Relaxed crystal structures

HfCoAs (P4/nmm), relaxed in r2SCAN:
{"group": "P4/nmm", "origin": 2, "cell": {"a": 3.776, "c": 6.3}, "sites": [["Hf", "2c", 0.25, 0.25, 0.327], ["Co", "2a", 0.75, 0.25, 0], ["As", "2c", 0.25, 0.25, 0.7646]]}

HfCoZn (Cmcm), relaxed in r2SCAN:
{"group": "Cmcm", "cell": {"a": 3.981, "b": 8.879, "c": 5.027}, "sites": [["Hf", "4c", 0, 0.2914, 0.25], ["Co", "4c", 0, 0.5965, 0.25], ["Zn", "4a", 0, 0, 0]]}

HfCoZn (Imma), relaxed in r2SCAN:
{"group": "Imma", "cell": {"a": 4.971, "b": 5.004, "c": 7.157}, "sites": [["Hf", "4e", 0, 0.25, 0.6256], ["Co", "4a", 0, 0, 0], ["Zn", "4c", 0.25, 0.25, 0.25]]}
